Relaxed surfaces of Bi2Mn2O7 (Fd-3m)

Miller indices refer to the conventional cell with roughly a = 10.1 Å. A slab's termination, or an adsorbate's site, needn't be the most stable one. Unless it was free, the lattice is the bulk crystal's, which may come from another functional.

A (110) slab (16 Bi, 16 Mn and 56 O atoms), relaxed in r2SCAN with the first 30 atoms held:
88
Lattice="7.1566 0 0 0 10.1257 0 0 0 27.3998" pbc="T T F"
Mn 3.572 0 11.208
Bi 7.14 0 11.208
Mn 0.006 5.063 11.208
Bi 3.594 5.063 11.208
O 2.189 1.266 11.607
O 4.995 1.266 11.581
O 1.39 3.797 11.607
O 5.74 3.797 11.581
O 0 1.813 12.997
Mn 1.789 2.531 12.991
Mn 5.367 2.531 13.003
O 3.578 3.25 12.997
O 0 5.782 12.997
O 3.578 6.329 12.997
Bi 1.789 7.594 13.013
Bi 5.367 7.594 12.981
O 0 8.86 12.997
O 3.578 9.407 12.997
O 2.162 1.266 14.413
O 4.968 1.266 14.387
O 1.416 3.797 14.413
O 5.767 3.797 14.387
Bi 0.016 0 14.786
Mn 3.584 0 14.786
Bi 3.562 5.063 14.786
Mn 7.151 5.063 14.786
O 1.416 6.329 15.159
O 5.767 6.329 15.186
O 2.162 8.86 15.159
O 4.968 8.86 15.186
O 4.752 1.16 7.245
O 5.983 3.903 7.245
O 2.107 0.98 7.3
O 1.472 4.083 7.3
Bi 3.295 5.542 7.535
Bi 0.284 9.647 7.535
Mn 7.136 5.085 7.91
Mn 3.599 10.104 7.91
O 1.356 6.398 8.145
O 2.222 8.791 8.145
O 5.79 6.326 8.154
O 4.945 8.862 8.154
Bi 5.367 2.531 8.787
Bi 1.789 2.531 8.864
O 7.13 1.037 8.985
O 3.605 4.026 8.985
O 3.561 6.84 9.421
Mn 5.367 7.594 9.408
O 0.017 8.349 9.421
O 3.56 0.77 9.481
O 0.018 4.293 9.481
Mn 1.789 7.594 9.513
O 1.393 6.346 10.882
O 5.743 6.348 10.884
O 2.185 8.843 10.882
O 4.992 8.841 10.884
Bi 1.789 2.531 16.34
Bi 5.367 2.531 16.364
O 3.574 6.898 16.459
Mn 1.789 7.594 16.523
Mn 5.367 7.594 16.485
O 0.004 8.29 16.459
O 3.558 0.709 16.566
O 0.02 4.354 16.566
O 0.004 1.235 16.694
O 3.575 3.828 16.694
O 5.712 6.392 17.913
O 5.023 8.796 17.913
O 1.39 6.435 17.978
O 2.188 8.753 17.978
Mn 7.132 5.231 18.381
Mn 3.603 9.958 18.381
Bi 0.006 0.098 18.634
Bi 3.572 4.965 18.634
O 5.013 1.023 18.813
O 5.721 4.04 18.813
O 2.204 0.94 18.987
O 1.374 4.123 18.987
Mn 1.789 2.531 19.784
Mn 5.367 2.531 19.802
Bi 5.367 7.594 19.809
O 0 1.965 19.965
O 3.579 3.098 19.965
O 7.04 6.08 20.02
Bi 1.789 7.594 19.954
O 3.695 9.108 20.02
O 3.739 6.378 20.441
O 6.996 8.811 20.441

A (111) slab (16 Bi, 16 Mn and 56 O atoms), relaxed in r2SCAN with the first 36 atoms held:
88
Lattice="7.1566 0 0 0 12.3995 0 0 0 24.7093" pbc="T T F"
O 2.162 0.824 10.783
O 4.968 0.809 10.805
O 0 4.586 10.794
O 1.39 7.009 10.805
O 5.74 7.024 10.783
O 3.578 10.786 10.794
Bi 0.016 2.073 11.209
Mn 3.584 2.073 11.209
Mn 1.789 5.176 11.204
Mn 5.367 5.17 11.214
Mn 0.006 8.273 11.209
Bi 3.594 8.273 11.209
Mn 1.789 11.369 11.214
Mn 5.367 11.376 11.204
O 2.162 3.322 11.635
O 4.968 3.337 11.613
O 3.578 5.76 11.624
O 1.39 9.537 11.613
O 5.74 9.522 11.635
O 0 11.96 11.624
O 3.578 1.627 13.085
O 1.416 5.389 13.096
O 5.767 5.404 13.074
O 0 7.827 13.085
O 2.189 11.604 13.074
O 4.995 11.589 13.096
O 0 2.074 13.401
O 3.578 8.274 13.401
Mn 3.572 0.008 14.131
Bi 7.14 0.008 14.131
Bi 1.789 3.117 14.118
Bi 5.367 3.098 14.144
Bi 3.562 6.207 14.131
Mn 7.151 6.207 14.131
Bi 1.789 9.298 14.144
Bi 5.367 9.317 14.118
O 4.963 3.395 7.342
O 1.385 9.595 7.342
O 2.212 3.359 7.367
O 3.564 5.713 7.352
O 0.121 6.014 7.352
O 5.791 9.559 7.367
O 7.142 11.912 7.352
O 3.699 12.214 7.352
Bi 5.544 0.628 8.193
Bi 2.062 1.381 8.204
Bi 1.965 6.828 8.193
Bi 5.641 7.58 8.204
Mn 3.586 4.146 8.273
Bi 6.736 4.177 8.263
Mn 0.007 10.345 8.273
Bi 3.158 10.376 8.263
O 0.128 2.139 8.969
O 3.706 8.339 8.969
O 3.529 2.514 9.418
O 5.018 4.923 9.415
O 2.194 4.996 9.416
O 7.107 8.714 9.418
O 1.44 11.122 9.415
O 5.772 11.195 9.416
O 5.034 0.845 15.045
O 1.456 7.045 15.045
O 2.127 0.84 15.13
O 0.003 4.525 15.124
O 5.706 7.039 15.13
O 3.581 10.725 15.124
O 3.591 4.159 15.314
O 0.013 10.359 15.314
O 1.339 2.846 16.741
O 4.917 9.046 16.741
O 0.044 0.432 16.903
Mn 1.889 1.044 16.898
O 5.75 2.937 16.868
Mn 0.06 4.212 16.895
O 3.622 6.632 16.903
Mn 5.467 7.244 16.898
O 2.172 9.137 16.868
Mn 3.638 10.412 16.895
Mn 5.314 1.003 17.036
Mn 1.735 7.202 17.036
O 5.818 5.432 17.338
O 2.24 11.631 17.338
O 3.54 1.599 17.385
Bi 3.804 4.284 17.384
O 1.365 5.371 17.389
O 7.118 7.798 17.385
Bi 0.226 10.484 17.384
O 4.944 11.571 17.389

A (221) slab (32 Bi, 32 Mn and 112 O atoms, net moment 2 μB), relaxed in r2SCAN with the first 78 atoms held:
176
Lattice="7.1566 0 0 0 21.4788 0 0 0 28.7988" pbc="T T F"
O 0 14.239 11.447
O 2.162 18.969 11.617
O 4.968 18.96 11.642
O 4.968 0.134 11.732
Mn 3.572 9.547 11.687
Bi 7.14 9.547 11.687
Bi 0.016 20.286 11.687
Mn 3.584 20.286 11.687
O 2.162 0.125 11.757
O 0 4.855 11.926
O 3.578 5.371 12.109
O 3.578 16.626 12.291
Bi 1.789 6.559 12.545
Bi 5.367 6.57 12.515
O 2.189 10.607 12.485
O 4.995 10.616 12.46
Mn 1.789 17.302 12.536
Mn 5.367 17.306 12.525
O 1.416 2.512 12.6
O 5.767 2.521 12.575
O 0 17.981 12.77
O 0 7.758 12.952
O 3.578 8.273 13.134
O 1.39 12.994 13.329
O 5.74 13.003 13.304
Bi 3.562 3.581 13.374
Mn 7.151 3.581 13.374
Mn 0.006 14.321 13.374
Bi 3.594 14.321 13.374
O 1.39 15.647 13.419
O 5.74 15.638 13.444
O 3.578 20.368 13.613
O 0 20.884 13.795
O 0 10.66 13.978
O 1.416 4.65 14.147
Bi 1.789 0.604 14.202
Bi 5.367 0.593 14.232
O 5.767 4.642 14.172
Mn 1.789 11.34 14.212
Mn 5.367 11.336 14.223
O 2.189 18.034 14.262
O 4.995 18.025 14.287
O 3.578 12.015 14.457
O 3.578 1.792 14.639
O 0 2.307 14.821
O 2.162 7.037 14.99
O 4.968 7.028 15.016
Bi 0.016 8.355 15.061
Mn 3.584 8.355 15.061
O 2.162 9.672 15.131
O 4.968 9.681 15.106
Mn 3.572 19.094 15.061
Bi 7.14 19.094 15.061
O 0 14.402 15.3
O 3.578 14.918 15.482
O 3.578 4.694 15.665
O 4.995 20.163 15.834
Mn 1.789 5.37 15.91
Mn 5.367 5.374 15.899
O 5.767 12.068 15.949
Bi 1.789 16.106 15.919
Bi 5.367 16.117 15.889
O 2.189 20.154 15.859
O 1.416 12.059 15.974
O 0 6.05 16.144
O 0 17.305 16.326
O 3.578 17.82 16.508
O 1.39 1.062 16.703
O 5.74 1.071 16.677
Mn 0.006 2.389 16.748
Bi 3.594 2.389 16.748
Bi 3.562 13.128 16.748
Mn 7.151 13.128 16.748
O 1.39 3.716 16.793
O 5.74 3.707 16.818
O 3.578 8.436 16.987
O 0 8.952 17.169
O 0 20.207 17.352
O 7.123 12.818 7.527
O 4.725 21.067 7.478
O 2.193 20.4 7.723
O 2.109 11.471 7.779
O 4.933 11.527 7.771
Bi 7.07 10.479 7.875
Mn 1.753 13.258 7.888
Mn 5.358 13.32 7.901
O 3.543 13.866 8
O 2.171 9.01 8.24
Mn 3.553 10.301 8.201
O 4.977 9.043 8.259
Bi 6.662 0.425 8.367
O 3.413 17.252 8.525
Mn 3.352 21.299 8.497
O 0.003 16.982 8.702
O 5.752 14.68 9.111
O 2.291 1.063 9.18
O 1.372 14.543 9.225
Bi 1.747 18.427 9.222
O 4.897 1.134 9.28
O 3.584 6.993 9.258
Bi 5.352 18.313 9.268
O 6.864 20.032 9.316
Mn 1.845 7.698 9.378
Mn 5.32 7.719 9.377
O 7.15 8.217 9.416
Bi 3.505 15.404 9.7
O 3.597 20.121 9.801
Bi 3.692 4.682 9.891
O 6.961 11.04 9.882
O 1.341 3.423 10.018
O 5.771 3.481 10.033
O 5.723 5.949 9.997
O 1.398 5.952 9.994
Mn 7.143 15.634 9.987
Mn 0.029 4.644 10.189
O 3.633 10.737 10.274
O 7.147 1.119 10.57
Mn 1.8 1.805 10.828
O 1.421 16.613 10.786
O 5.755 16.657 10.796
Mn 5.346 1.82 10.892
Bi 5.158 12.234 10.896
O 2.133 8.487 10.978
O 5.041 8.464 11.002
O 3.57 2.54 11.138
Bi 1.478 12.592 11.068
O 3.388 13.502 11.207
O 1.457 14.229 17.468
O 5.711 14.246 17.49
Mn 1.804 20.927 17.521
O 3.579 0.105 17.603
O 2.182 6.054 17.555
O 5.074 6.062 17.568
Mn 5.352 20.913 17.557
Bi 5.266 9.946 17.935
Bi 1.832 9.927 18.139
O 7.124 11.94 18.127
Mn 3.589 7.037 18.405
Bi 6.992 6.995 18.455
O 3.52 11.59 18.486
O 2.143 16.662 18.468
O 4.959 16.682 18.533
O 2.154 19.31 18.48
O 4.949 19.334 18.545
O 7.141 2.529 18.58
Bi 0.037 17.851 18.629
Mn 3.556 18.027 18.557
O 5.073 8.076 19.091
Mn 1.7 14.874 19.136
Mn 5.428 14.969 19.111
O 1.399 0.183 19.222
O 3.553 2.658 19.216
Bi 5.376 4.023 19.238
Bi 1.719 4.131 19.209
O 2.302 8.077 19.197
O 3.59 14.376 19.208
O 5.817 0.135 19.253
O 0 15.596 19.334
O 3.659 5.608 19.646
O 7.008 5.227 19.874
Mn 7.142 12.073 19.881
Mn 0.027 1.269 20.068
O 1.137 10.76 20.076
O 5.651 11.002 20.069
O 1.364 13.402 20.056
O 5.776 13.511 20.144
O 3.487 18.302 20.324
Bi 3.879 12.382 20.386
O 0.094 18.787 20.622
Bi 1.846 20.1 20.623
Bi 5.427 20.109 20.739
O 1.365 2.375 20.782
O 5.771 2.394 20.755
Bi 3.512 2.026 21.31
O 3.553 21.444 21.295
O 0.063 0.008 21.388

A (110) slab (16 Bi, 16 Mn and 56 O atoms), relaxed in r2SCAN with the first 40 atoms held:
88
Lattice="7.1566 0 0 0 10.1257 0 0 0 29.5724" pbc="T T F"
O 1.416 6.329 11.581
O 5.767 6.329 11.607
O 2.162 8.86 11.581
O 4.968 8.86 11.607
O 3.578 0.719 12.997
O 0 1.266 12.997
Bi 1.789 2.531 12.981
Bi 5.367 2.531 13.013
O 3.578 3.797 12.997
O 0 4.344 12.997
O 3.578 6.876 12.997
Mn 1.789 7.594 13.003
Mn 5.367 7.594 12.991
O 0 8.313 12.997
O 1.39 6.329 14.387
O 5.74 6.329 14.413
O 2.189 8.86 14.387
O 4.995 8.86 14.413
Mn 3.572 0 14.786
Bi 7.14 0 14.786
Mn 0.006 5.063 14.786
Bi 3.594 5.063 14.786
O 2.189 1.266 15.186
O 4.995 1.266 15.159
O 1.39 3.797 15.186
O 5.74 3.797 15.159
O 0 1.813 16.575
Mn 1.789 2.531 16.57
Mn 5.367 2.531 16.581
O 3.578 3.25 16.575
O 0 5.782 16.575
O 3.578 6.329 16.575
Bi 1.789 7.594 16.591
Bi 5.367 7.594 16.559
O 0 8.86 16.575
O 3.578 9.407 16.575
O 2.162 1.266 17.992
O 4.968 1.266 17.965
O 1.416 3.797 17.992
O 5.767 3.797 17.965
O 2.663 9.12 7.04
O 5.266 9.352 7.429
Bi 6.994 0.594 7.564
Mn 3.785 0.13 7.885
O 5.011 1.573 8.134
O 2.306 1.384 8.184
Bi 2.114 7.838 8.608
O 0.432 9.273 9.017
O 3.812 6.437 9.192
O 0.029 1.979 9.321
O 7.031 5.686 9.471
O 3.504 9.385 9.459
Mn 1.921 2.389 9.572
Bi 5.668 7.343 9.569
Mn 5.31 2.491 9.674
O 3.594 3.162 9.694
O 1.431 3.834 10.81
O 2.118 1.209 10.923
O 5.001 1.197 10.857
O 5.793 3.752 10.918
Bi 3.336 5.172 11.058
Mn 7.15 5.064 11.193
Bi 0.173 9.936 11.187
Mn 3.593 10.054 11.295
Mn 7.142 4.991 18.278
Mn 3.584 0.001 18.379
Bi 3.405 4.874 18.386
Bi 0.242 0.109 18.514
O 1.461 6.272 18.65
O 5.733 6.26 18.715
O 4.942 8.815 18.654
O 2.147 8.896 18.762
Mn 5.425 7.554 19.898
O 7.141 8.225 19.878
Bi 5.066 2.28 20.003
Mn 1.657 7.452 20.001
O 3.704 0.623 20.101
O 0.074 4.323 20.114
O 3.549 7.042 20.252
O 6.923 1.374 20.38
O 3.146 4.21 20.555
Bi 1.465 2.775 20.964
O 1.272 6.447 21.389
O 5.723 6.636 21.438
Mn 6.95 5.193 21.687
Bi 3.741 5.657 22.008
O 5.469 4.289 22.144
O 0.916 4.057 22.532

A (221) slab (32 Bi, 32 Mn and 112 O atoms), relaxed in r2SCAN with the first 79 atoms held:
176
Lattice="7.1566 0 0 0 21.4788 0 0 0 28.824" pbc="T T F"
O 4.968 19.228 11.447
O 2.162 19.22 11.472
O 0 2.471 11.642
O 3.578 2.986 11.824
O 3.578 14.241 12.006
Bi 5.367 4.185 12.231
O 2.189 8.223 12.201
O 4.995 8.232 12.176
Mn 5.367 14.921 12.24
O 1.416 0.128 12.316
O 5.767 0.136 12.291
Bi 1.789 4.174 12.261
Mn 1.789 14.917 12.251
O 0 15.597 12.485
O 0 5.373 12.667
O 3.578 5.889 12.85
O 1.39 10.61 13.044
O 5.74 10.618 13.019
Bi 3.562 1.197 13.089
Mn 7.151 1.197 13.089
Mn 0.006 11.936 13.089
Bi 3.594 11.936 13.089
O 1.39 13.263 13.134
O 5.74 13.254 13.159
O 3.578 17.983 13.329
O 0 18.499 13.511
O 0 8.275 13.693
O 1.416 2.266 13.863
O 5.767 2.257 13.888
Mn 1.789 8.955 13.927
Mn 5.367 8.951 13.938
Bi 1.789 19.698 13.917
Bi 5.367 19.687 13.948
O 2.189 15.649 13.978
O 4.995 15.641 14.003
O 3.578 9.631 14.172
O 3.578 20.886 14.354
O 0 21.402 14.537
O 4.968 4.644 14.731
O 2.162 4.653 14.706
Bi 0.016 5.97 14.776
Mn 3.584 5.97 14.776
O 2.162 7.288 14.846
O 4.968 7.297 14.821
Mn 3.572 16.71 14.776
Bi 7.14 16.71 14.776
O 0 12.018 15.016
O 3.578 12.533 15.198
O 3.578 2.31 15.38
O 4.995 17.779 15.549
Mn 1.789 2.985 15.625
Mn 5.367 2.989 15.614
Bi 1.789 13.721 15.635
Bi 5.367 13.732 15.604
O 2.189 17.77 15.575
O 1.416 9.675 15.69
O 5.767 9.684 15.665
O 0 3.665 15.859
O 0 14.92 16.041
O 3.578 15.436 16.224
O 1.39 20.157 16.418
O 5.74 20.166 16.393
Mn 0.006 0.004 16.463
Bi 3.594 0.004 16.463
O 1.39 1.331 16.508
O 5.74 1.322 16.533
Bi 3.562 10.744 16.463
Mn 7.151 10.744 16.463
O 3.578 6.052 16.703
O 0 6.568 16.885
O 0 17.823 17.067
O 1.416 11.813 17.236
Bi 1.789 7.766 17.291
Bi 5.367 7.756 17.322
O 5.767 11.804 17.262
Mn 1.789 18.502 17.301
Mn 5.367 18.498 17.312
O 2.189 3.718 17.352
O 4.995 3.709 17.377
O 2.673 18.324 7.068
O 5.271 18.28 7.606
Bi 2.108 16.56 8.015
Bi 6.964 19.549 8.085
O 6.915 14.173 8.33
O 3.804 15.18 8.253
Mn 3.763 19.06 8.312
O 3.656 5.023 8.649
O 5 20.32 8.926
Bi 5.655 15.839 8.985
O 0.494 17.751 9.009
O 2.325 20.163 8.954
Mn 1.844 5.264 9.105
O 0.004 5.762 9.081
O 1.39 12.073 9.074
Mn 5.377 5.234 9.174
O 5.714 11.868 9.163
O 1.469 3.454 9.545
O 3.468 17.724 9.483
Bi 3.48 2.037 9.638
O 1.395 1.025 9.729
O 5.697 3.594 9.733
Mn 7.063 13.063 9.727
Bi 3.225 13.374 9.688
O 5.814 1.101 9.762
Mn 0.046 2.24 9.898
O 6.98 8.997 9.862
O 3.698 8.572 10.06
O 0.012 20.212 10.272
Bi 1.6 10.352 10.427
Bi 5.316 10.211 10.515
O 1.381 14.218 10.541
Mn 1.81 20.822 10.537
O 2.178 6.336 10.564
O 5.72 14.207 10.556
Mn 5.402 20.888 10.622
O 5.069 6.107 10.666
O 3.587 0.159 10.826
O 3.49 11.481 10.896
Bi 0.094 7.29 11.212
O 0.021 11.774 11.246
Bi 0.268 17.795 11.281
Mn 3.589 7.374 11.39
O 4.943 16.545 11.372
O 2.175 16.616 11.439
Mn 3.618 17.856 11.454
O 3.589 19.201 17.582
O 7.144 9.416 17.753
Mn 3.567 4.73 18.045
Bi 7.116 4.53 18.07
O 3.603 9.117 18.135
O 2.139 14.176 18.198
O 2.153 16.831 18.229
O 4.976 14.166 18.256
Mn 3.569 15.545 18.255
O 4.964 16.843 18.262
O 0.031 21.476 18.349
Bi 0.054 15.227 18.395
O 3.505 0.723 18.756
O 2.111 5.877 18.835
O 5.075 5.877 18.823
O 3.585 11.89 18.878
Mn 1.735 12.393 18.9
Mn 5.41 12.431 18.882
O 1.451 19.14 19.016
O 5.698 19.107 19.052
O 0 13.075 19.156
Bi 1.602 1.534 19.418
O 3.572 3.587 19.502
Bi 5.333 1.711 19.558
O 1.381 8.301 19.837
Mn 0.024 9.625 19.755
O 1.401 10.92 19.839
Mn 0.019 20.197 19.815
O 5.726 8.333 19.907
O 5.74 10.906 19.869
Bi 3.732 20.188 19.897
O 7.029 3.347 19.958
O 3.532 15.74 20.04
Bi 3.777 9.638 20.144
Mn 1.859 6.628 20.444
Bi 1.774 17.412 20.441
Mn 5.277 6.512 20.494
O 0.166 15.946 20.472
Bi 5.382 17.263 20.515
O 5.722 21.199 20.523
O 1.354 21.221 20.569
O 0.013 6.105 20.712
O 3.586 7.279 20.661
O 0.036 18.795 21.058
O 3.598 18.387 21.233
Mn 3.525 3.751 21.257
O 4.93 5.062 21.443
O 4.662 2.405 21.479
O 2.037 2.698 21.468
O 2.217 5.194 21.518
Bi 0.285 4.147 21.828

A (100) slab (16 Bi, 16 Mn and 56 O atoms, net moment 1.6 μB), relaxed in r2SCAN with the first 56 atoms held:
88
Lattice="7.1566 0 0 0 7.1566 0 0 0 35.9771" pbc="T T F"
O 5.367 0 11.574
Mn 0 0.006 12.293
Bi 0 3.594 12.293
Bi 3.578 3.562 12.293
Mn 3.578 7.151 12.293
O 1.789 0 13.012
O 3.951 1.416 13.559
O 6.757 1.39 13.559
O 1.789 3.578 13.559
O 6.784 5.74 13.559
O 3.978 5.767 13.559
O 5.367 3.578 14.106
Bi 1.805 1.789 14.824
Mn 5.373 1.789 14.824
Bi 1.773 5.367 14.824
Mn 5.362 5.367 14.824
O 5.367 0 15.543
O 1.789 0 16.09
O 3.951 2.162 16.09
O 6.757 2.189 16.09
O 3.978 4.968 16.09
O 6.784 4.995 16.09
O 1.789 3.578 16.637
Bi 3.578 0.016 17.356
Mn 0 3.572 17.356
Mn 3.578 3.584 17.356
Bi 0 7.14 17.356
O 5.367 3.578 18.074
O 5.367 0 18.621
O 0.4 2.189 18.621
O 3.205 2.162 18.621
O 0.373 4.995 18.621
O 3.179 4.968 18.621
O 1.789 0 19.168
Mn 1.783 1.789 19.887
Bi 5.351 1.789 19.887
Mn 1.795 5.367 19.887
Bi 5.384 5.367 19.887
O 1.789 3.578 20.606
O 0.4 1.39 21.153
O 3.205 1.416 21.153
O 5.367 3.578 21.153
O 0.373 5.74 21.153
O 3.179 5.767 21.153
O 5.367 0 21.7
Mn 0 0.006 22.419
Bi 0 3.594 22.419
Bi 3.578 3.562 22.419
Mn 3.578 7.151 22.419
O 1.789 0 23.137
O 3.951 1.416 23.684
O 6.757 1.39 23.684
O 1.789 3.578 23.684
O 6.784 5.74 23.684
O 3.978 5.767 23.684
O 5.367 3.578 24.231
Bi 0.867 0.197 7.433
O 1.024 5.136 8.248
O 6.113 6.913 8.228
O 0.617 2.037 8.479
O 2.237 0.062 9.059
Bi 6.262 4.979 9.125
Mn 2.044 5.434 9.826
Bi 5.444 1.389 9.922
Mn 1.855 1.786 9.864
O 1.915 3.608 10.469
O 5.431 3.395 10.808
O 0.249 5.724 10.87
O 0.259 1.349 11.048
O 3.269 1.44 11.085
O 3.235 5.759 11.142
Mn 5.368 1.762 24.84
Mn 5.376 5.379 24.857
Bi 1.856 1.742 25.151
Bi 1.972 5.396 25.229
O 5.307 0.002 25.543
O 6.769 2.155 26.132
O 4.019 4.884 26.143
O 6.791 5.045 26.118
O 4.046 2.142 26.154
O 2.293 0.011 26.629
O 1.688 3.601 26.695
Mn 6.997 3.609 27.033
Bi 4.185 0.314 27.421
Mn 3.808 3.708 27.689
O 5.543 3.65 28.047
O 3.351 2.327 28.467
O 3.354 4.952 28.576

A (210) slab (24 Bi, 24 Mn and 84 O atoms), relaxed in r2SCAN with the first 54 atoms held:
132
Lattice="10.121 0 0 5.0605 11.3198 0 0 0 28.3511" pbc="T T F"
O 6.326 8.493 11.512
O 9.383 8.493 11.512
O 13.389 8.493 11.512
O 8.856 3.322 11.757
O 1.265 2.581 12.018
Mn 2.526 1.137 12.074
Bi 7.602 1.13 12.088
Bi 5.049 6.8 12.068
Mn 10.125 6.793 12.082
O 8.856 10.993 12.172
O 11.386 10.268 12.399
O 3.795 5.098 12.644
O 6.891 5.098 12.644
O 10.821 5.098 12.644
O 6.326 11.247 12.888
O 13.916 10.522 13.116
Bi 5.049 3.395 13.22
Mn 10.125 3.402 13.206
Bi 7.602 9.065 13.199
Mn 12.647 9.058 13.213
O 11.386 7.615 13.27
O 8.856 6.873 13.531
O 3.268 1.702 13.775
O 6.326 1.702 13.775
O 9.383 1.702 13.775
O 3.795 7.851 14.02
Mn 0.004 0.002 14.345
Bi 5.049 0.009 14.331
Mn 7.587 5.666 14.338
O 6.326 7.109 14.281
O 8.856 4.202 14.435
Bi 2.542 5.659 14.352
O 11.386 3.477 14.663
O 5.761 9.626 14.907
O 8.856 9.626 14.907
O 11.951 9.626 14.907
O 6.326 4.456 15.152
O 3.795 3.731 15.379
O 1.265 0.823 15.533
Mn 2.526 2.267 15.477
Bi 7.602 2.274 15.463
Mn 5.065 7.93 15.469
Bi 10.11 7.923 15.483
O 8.856 0.082 15.794
O 4.323 6.231 16.039
O 8.329 6.231 16.039
O 11.386 6.231 16.039
O 3.795 1.06 16.283
O 6.326 0.318 16.544
Mn 5.065 4.531 16.608
Bi 10.11 4.538 16.594
Bi 7.602 10.188 16.615
Mn 12.647 10.195 16.601
O 13.916 8.731 16.699
O 8.649 2.648 7.295
Bi 3.194 3.197 7.545
O 6.383 4.584 7.454
O 3.738 5.281 7.483
O 1.476 1.117 7.851
O 5.603 7.096 7.983
Mn 7.35 3.425 8.092
O 9.257 7.541 8.064
O 12.248 7.65 8.104
Mn 5.25 8.793 8.054
Bi 10.782 6.213 8.202
O 6.362 2.089 8.574
O 6.5 9.945 8.611
Mn 4.988 5.573 8.732
Bi 12.07 11.051 8.696
O 3.866 1.378 8.768
O 11.688 3.734 8.837
Mn 2.546 0.076 8.934
Bi 10.119 2.155 9.027
O 13.97 9.181 9.1
O 4.367 3.804 9.348
O 8.314 4.018 9.359
O 8.827 10.137 9.624
Bi 7.987 7.866 9.679
Mn 12.699 7.923 9.814
O 8.545 0.467 9.9
O 3.829 6.453 9.946
O 11.437 9.39 9.898
Mn 5.064 2.204 9.977
O 6.312 5.646 10.196
O 5.768 0.487 10.408
O 1.751 0.607 10.426
O 11.344 6.675 10.438
Bi 2.336 4.372 10.946
O 8.837 6.032 10.932
Mn 7.605 4.567 11.04
Mn 10.094 10.154 10.995
O 6.334 3.005 11.134
Bi 4.953 10.203 11.068
O 3.791 2.322 11.34
O 6.319 8.051 16.911
O 5.725 2.81 17.059
O 1.851 2.83 17.161
O 11.417 8.966 17.369
O 8.898 2.756 17.56
O 8.852 8.282 17.57
Mn 5.079 1.215 17.66
O 6.313 5.379 17.737
Mn 7.571 6.815 17.694
Bi 12.618 6.932 17.898
O 3.901 4.632 18.075
Bi 10.345 1.239 18.152
O 13.397 10.73 18.238
O 9.432 10.776 18.301
O 8.855 5.621 18.445
O 11.424 4.917 18.697
Mn 2.549 3.406 18.836
Bi 5.218 8.792 18.755
Mn 10.188 8.988 18.857
O 6.675 10.568 18.933
O 3.877 2 18.992
O 6.284 1.262 19.134
O 6.767 7.328 19.285
O 10.837 7.335 19.331
O 1.35 2.343 19.626
Bi 7.888 3.201 19.602
O 3.954 7.187 19.605
Mn 12.446 11.303 19.563
Bi 5.241 5.499 19.708
Mn 10.11 5.65 19.684
O 11.42 9.955 19.923
O 8.727 1.244 20.013
Bi 8.305 10.897 20.133
O 8.984 8.97 20.202
O 3.283 4.095 20.474
O 9.414 4.509 20.728
Bi 4.369 2.471 21.149
O 6.147 3.402 21.108
